Triclinic Hf3Zr3C from first principles

Hf3Zr3C was derived from Hf6C (P-31m; itself a constructed crystal) by replacing 50% of the Hf by Zr in an ordered pattern.

How was it computed?
Structure relaxed by r2SCAN in a DFT program. Relaxed separately: the hybrid HSE06, PBEsol and the machine-learned potential PET-MAD-S 1.6.

Computing times, on virtual CPUs of a shared AMD EPYC server
Method | k-points | One run
r2SCAN | 8×8×7 | 2.6 min on 2 CPUs
PBEsol | 8×8×7 | 3.5 min on 1 CPU
r2SCAN+SOC | 8×8×7 | 2.8 min on 8 CPUs
HSE06 | 7×7×6 | 2.4 min on 8 CPUs
PET-MAD-S 1.6 | n/a | under 1 s on 1 CPU
One run is the wall time to compute the 7-atom cell from scratch, at fixed geometry with those k-points, plus any analysis of its bands, orbitals and charges, which differs between methods.

The formation energy's elemental references include diamond-cubic C. HSE06 tends to make a metal's bands too wide and its moments too large, so a GGA is often nearer to measurement. The density of states is a broadened average over interpolated bands, and can be 20% or more from the value at the Fermi level itself.

Where are the atoms?
The crystal is triclinic (P1). Its primitive cell in extended XYZ format, in Å:
7
Lattice="5.6875 -0.0194 0.0129 -2.8605 4.8804 0.0005 0.0121 0.0074 5.232" pbc="T T T"
C 0.001 0.001 0.009
Zr 1.858 0.018 1.34
Zr 0.988 4.864 3.912
Zr 3.741 3.25 3.913
Hf -0.895 1.602 1.315
Hf 1.917 3.268 1.325
Hf 0.907 1.601 3.922

What does the calculation predict?
Formation energy (eV/atom): r2SCAN gives −0.282, HSE06 gives −0.286, PBEsol gives −0.237, PET-MAD-S 1.6 gives −0.275
Volume per atom (Å³): r2SCAN gives 20.70, HSE06 gives 20.80, PBEsol gives 19.99, PET-MAD-S 1.6 gives 20.74
Bulk modulus (GPa): PBEsol gives 116, PET-MAD-S 1.6 gives 93
Density of states within 0.4 eV of E_F (states/eV per atom): r2SCAN gives 0.80, HSE06 gives 0.55, PBEsol gives 0.93
Shear modulus (GPa): PBEsol gives 60, PET-MAD-S 1.6 gives 58
Debye temperature from elasticity (K): PBEsol gives 303, PET-MAD-S 1.6 gives 299

It has no band gap in r2SCAN, and the states at the Fermi level are mainly Zr d and Hf d. It has none in HSE06 either.

What is known of its stability?
At 0 K, r2SCAN finds no imaginary vibration at the zone centre.